Relaxed crystal structures

Ti3MoIr2 (Cmmm), relaxed in r2SCAN:
{"group": "Cmmm", "cell": {"a": 4.401, "b": 13.165, "c": 3.099}, "sites": [["Ti", "2a", 0, 0, 0], ["Ti", "4i", 0, 0.3368, 0], ["Mo", "2c", 0.5, 0, 0.5], ["Ir", "4j", 0, 0.1683, 0.5]]}

Ti3MoRe2 (Cmmm), relaxed in r2SCAN:
{"group": "Cmmm", "cell": {"a": 4.402, "b": 13.283, "c": 3.116}, "sites": [["Ti", "2a", 0, 0, 0], ["Ti", "4i", 0, 0.3304, 0], ["Mo", "2c", 0.5, 0, 0.5], ["Re", "4j", 0, 0.1658, 0.5]]}

Ti4MoGe3 (I4/mcm), relaxed in r2SCAN:
{"group": "I4/mcm", "cell": {"a": 9.933, "c": 5.084}, "sites": [["Ti", "16k", 0.0766, 0.2227, 0], ["Mo", "4b", 0, 0.5, 0.25], ["Ge", "4a", 0, 0, 0.25], ["Ge", "8h", 0.1634, 0.6634, 0]]}

Ti4MoGe3 (P6322), relaxed in r2SCAN:
{"group": "P6_322", "cell": {"a": 7.542, "c": 5.154}, "sites": [["Ti", "6g", 0.2523, 0, 0], ["Ti", "2c", "1/3", "2/3", 0.25], ["Mo", "2d", "1/3", "2/3", 0.75], ["Ge", "6g", 0.6127, 0, 0]]}

Ti4MoIr3 (I4/mmm), relaxed in r2SCAN:
{"group": "I4/mmm", "cell": {"a": 4.406, "c": 12.31}, "sites": [["Ti", "8g", 0, 0.5, 0.1236], ["Mo", "2a", 0, 0, 0], ["Ir", "2b", 0, 0, 0.5], ["Ir", "4e", 0, 0, 0.252]]}

Ti3MoIr2 (P-3m1), relaxed in r2SCAN:
{"group": "P-3m1", "cell": {"a": 4.386, "c": 5.374}, "sites": [["Mo", "1a", 0, 0, 0], ["Ir", "2d", "1/3", "2/3", 0.337], ["Ti", "1b", 0, 0, 0.5], ["Ti", "2d", "1/3", "2/3", 0.8375]]}
